Relaxed structures: V3MnIr4

In V3MnIr4, every V atom was replaced by Mo or Ta. Each began in the structure of V3MnIr4, and the atoms and the lattice relaxed within its symmetry.

Mo3MnIr4 (Cmmm), spin-polarized, relaxed in PBEsol (VASP):
{"group": "Cmmm", "cell": {"a": 7.667, "b": 7.669, "c": 3.842}, "sites": [["Ir", "4e", 0.25, 0.25, 0], ["Ir", "4j", 0, 0.2547, 0.5], ["Mn", "2b", 0, 0.5, 0], ["Mo", "2a", 0, 0, 0], ["Mo", "4h", 0.2443, 0.5, 0.5]]}

Ta3MnIr4 (Cmmm), spin-polarized, relaxed in PBEsol (VASP):
{"group": "Cmmm", "cell": {"a": 7.583, "b": 7.968, "c": 3.965}, "sites": [["Ir", "4e", 0.25, 0.25, 0], ["Ir", "4h", 0.2371, 0, 0.5], ["Mn", "2b", 0, 0.5, 0], ["Ta", "2a", 0, 0, 0], ["Ta", "4j", 0, 0.2836, 0.5]]}

Mo3MnIr4 (Cmmm), held on the lattice of V3MnIr4, spin-polarized, relaxed in r2SCAN (VASP):
{"group": "Cmmm", "cell": {"a": 7.158, "b": 7.829, "c": 3.939}, "sites": [["Ir", "4e", 0.25, 0.25, 0], ["Ir", "4h", 0.2376, 0.5, 0.5], ["Mn", "2b", 0, 0.5, 0], ["Mo", "2a", 0, 0, 0], ["Mo", "4j", 0, 0.2356, 0.5]]}

Mo3MnIr4 (Cmmm), held on the lattice of V3MnIr4, spin-polarized, relaxed in PBEsol (VASP):
{"group": "Cmmm", "cell": {"a": 7.212, "b": 7.684, "c": 3.834}, "sites": [["Ir", "4e", 0.25, 0.25, 0], ["Ir", "4h", 0.2446, 0.5, 0.5], ["Mn", "2b", 0, 0.5, 0], ["Mo", "2a", 0, 0, 0], ["Mo", "4j", 0, 0.2527, 0.5]]}
